Relaxed crystal structures

BaHgO2 (P6322), relaxed in r2SCAN:
{"group": "P6_322", "cell": {"a": 6.843, "c": 12.53}, "sites": [["Ba", "2a", 0, 0, 0], ["Ba", "4f", "1/3", "2/3", -0.0336], ["Hg", "6h", 0.1747, 0.3494, 0.25], ["O", "12i", 0.3134, 0.351, 0.1109]]}

BaHgO2 (P63/mmc), relaxed in r2SCAN:
{"group": "P6_3/mmc", "cell": {"a": 3.988, "c": 13.403}, "sites": [["Ba", "2c", "1/3", "2/3", 0.25], ["Hg", "2a", 0, 0, 0], ["O", "4e", 0, 0, 0.1465]]}

BaAl2O4 (I-4), relaxed in r2SCAN:
{"group": "I-4", "cell": {"a": 5.416, "c": 7.616}, "sites": [["Ba", "2b", 0, 0, 0.5], ["Al", "2a", 0, 0, 0], ["Al", "2c", 0, 0.5, 0.25], ["O", "8g", 0.1053, 0.2481, 0.1286]]}

BaNb2O6 (P63/m), relaxed in r2SCAN:
{"group": "P6_3/m", "cell": {"a": 5.354, "c": 11.352}, "sites": [["Ba", "2a", 0, 0, 0.25], ["Nb", "4f", "1/3", "2/3", 0.016], ["O", "12i", 0.3955, 0.0032, 0.0988]]}

BaPa2O6 (P63/mmc), relaxed in r2SCAN:
{"group": "P6_3/mmc", "cell": {"a": 3.935, "c": 19.947}, "sites": [["Ba", "2b", 0, 0, 0.25], ["Pa", "4f", "1/3", "2/3", 0.0779], ["O", "4e", 0, 0, 0.1], ["O", "4f", "1/3", "2/3", 0.1796], ["O", "4f", "1/3", "2/3", -0.0363]]}

BaLa2O4 (P63/mmc), relaxed in r2SCAN:
{"group": "P6_3/mmc", "cell": {"a": 3.89, "c": 19.025}, "sites": [["Ba", "2d", "1/3", "2/3", 0.75], ["La", "4f", "1/3", "2/3", 0.0828], ["O", "4e", 0, 0, 0.1646], ["O", "4f", "1/3", "2/3", -0.047]]}

Ra4BaO5 (P63/mmc), relaxed in r2SCAN:
{"group": "P6_3/mmc", "cell": {"a": 3.99, "c": 33.291}, "sites": [["Ba", "2d", "1/3", "2/3", 0.75], ["Ra", "4f", "1/3", "2/3", 0.0504], ["Ra", "4e", 0, 0, 0.151], ["O", "2a", 0, 0, 0], ["O", "4f", "1/3", "2/3", -0.1007], ["O", "4f", "1/3", "2/3", 0.2011]]}

BaAc2O4 (P63/mmc), relaxed in r2SCAN:
{"group": "P6_3/mmc", "cell": {"a": 4.013, "c": 19.447}, "sites": [["Ba", "2d", "1/3", "2/3", 0.75], ["Ac", "4f", "1/3", "2/3", 0.0844], ["O", "4e", 0, 0, 0.1671], ["O", "4f", "1/3", "2/3", -0.0466]]}
